Relaxed structures from a DFT study of atomic P adsorbed on Mo(321)

They can include metastable forms and reference structures, such as a clean host or a free molecule. Learned potentials proposed many of the starting structures, and made any amorphous part.

A slab (Mo66P), relaxed in rev-vdW-DF2 with the first 30 atoms held:
67
Lattice="9.9571 0 0 -1.9914 11.1768 0 0 0 22.5" pbc="T T F"
Mo 0 0 6
Mo 7.966 1.863 6
Mo 5.974 3.726 6
Mo 3.983 5.588 6
Mo 1.991 7.451 6
Mo 0 9.314 6
Mo 2.987 0.532 6.841
Mo 0.996 2.395 6.841
Mo 8.961 4.258 6.841
Mo 6.97 6.121 6.841
Mo 4.978 7.983 6.841
Mo 2.987 9.846 6.841
Mo 5.974 1.065 7.683
Mo 3.983 2.927 7.683
Mo 1.991 4.79 7.683
Mo 0 6.653 7.683
Mo 7.966 8.516 7.683
Mo 5.974 10.379 7.683
Mo 8.961 1.597 8.525
Mo 6.97 3.46 8.525
Mo 4.978 5.322 8.525
Mo 2.987 7.185 8.525
Mo 0.996 9.048 8.525
Mo -0.996 10.911 8.525
Mo 3.983 0.266 9.366
Mo 1.991 2.129 9.366
Mo 0 3.992 9.366
Mo 7.966 5.854 9.366
Mo 5.974 7.717 9.366
Mo 3.983 9.58 9.366
Mo 6.979 0.791 10.18
Mo 4.998 2.651 10.218
Mo 3.005 4.521 10.211
Mo 1.014 6.378 10.219
Mo -0.976 8.242 10.226
Mo 6.99 10.104 10.221
Mo 0.046 1.302 11.06
Mo 8.009 3.168 11.074
Mo 6.014 5.035 11.067
Mo 4.02 6.894 11.075
Mo 2.031 8.757 11.072
Mo 0.042 10.629 11.077
Mo 3.042 1.859 11.89
Mo 1.032 3.692 11.921
Mo -0.961 5.557 11.918
Mo 7.006 7.422 11.915
Mo 5.013 9.285 11.9
Mo 3.023 11.161 11.908
Mo 7.941 0.542 12.675
Mo 5.99 2.396 12.755
Mo 4.001 4.263 12.776
Mo 2.006 6.112 12.767
Mo 0.03 7.976 12.789
Mo 8.019 9.82 12.799
Mo 0.977 1.07 13.543
Mo 8.918 2.945 13.535
Mo 6.941 4.795 13.485
Mo 4.931 6.648 13.493
Mo 2.989 8.544 13.499
Mo 1.009 10.404 13.489
Mo 3.978 1.579 14.213
Mo 1.973 3.442 14.228
Mo -0.02 5.296 14.224
Mo 7.926 7.153 14.238
Mo 5.999 9.038 14.244
Mo 3.972 10.926 14.247
P 9.084 0.059 14.82

A slab (Mo66P), relaxed in rev-vdW-DF2 with the first 30 atoms held:
67
Lattice="9.9571 0 0 -1.9914 11.1768 0 0 0 22.5" pbc="T T F"
Mo 0 0 6
Mo 7.966 1.863 6
Mo 5.974 3.726 6
Mo 3.983 5.588 6
Mo 1.991 7.451 6
Mo 0 9.314 6
Mo 2.987 0.532 6.841
Mo 0.996 2.395 6.841
Mo 8.961 4.258 6.841
Mo 6.97 6.121 6.841
Mo 4.978 7.983 6.841
Mo 2.987 9.846 6.841
Mo 5.974 1.065 7.683
Mo 3.983 2.927 7.683
Mo 1.991 4.79 7.683
Mo 0 6.653 7.683
Mo 7.966 8.516 7.683
Mo 5.974 10.379 7.683
Mo 8.961 1.597 8.525
Mo 6.97 3.46 8.525
Mo 4.978 5.322 8.525
Mo 2.987 7.185 8.525
Mo 0.996 9.048 8.525
Mo -0.996 10.911 8.525
Mo 3.983 0.266 9.366
Mo 1.991 2.129 9.366
Mo 0 3.992 9.366
Mo 7.966 5.854 9.366
Mo 5.974 7.717 9.366
Mo 3.983 9.58 9.366
Mo 6.986 0.791 10.206
Mo 4.998 2.648 10.227
Mo 3.011 4.516 10.221
Mo 1.024 6.379 10.218
Mo -0.976 8.238 10.213
Mo 6.986 10.095 10.202
Mo 0.027 10.62 11.028
Mo 0.037 1.305 11.065
Mo 8.002 3.173 11.07
Mo 6.01 5.026 11.073
Mo 4.015 6.905 11.088
Mo 2.032 8.762 11.092
Mo 3.014 1.829 11.911
Mo 1.044 3.707 11.908
Mo -0.956 5.557 11.901
Mo 7.005 7.415 11.904
Mo 5.015 9.293 11.907
Mo 3.031 11.156 11.91
Mo 8.051 0.534 12.734
Mo 0.021 7.957 12.742
Mo 7.995 9.82 12.745
Mo 5.989 2.367 12.789
Mo 4.006 4.23 12.786
Mo 2.02 6.122 12.785
Mo 0.979 1.094 13.466
Mo 8.931 2.963 13.492
Mo 6.928 4.795 13.493
Mo 4.952 6.68 13.483
Mo 0.9 10.371 13.499
Mo 2.961 8.564 13.59
Mo 1.993 3.434 14.237
Mo -0.021 5.288 14.218
Mo 7.955 7.146 14.204
Mo 5.978 9.055 14.226
Mo 4.115 10.9 14.233
Mo 3.938 1.548 14.266
P 2.173 10.332 15.526
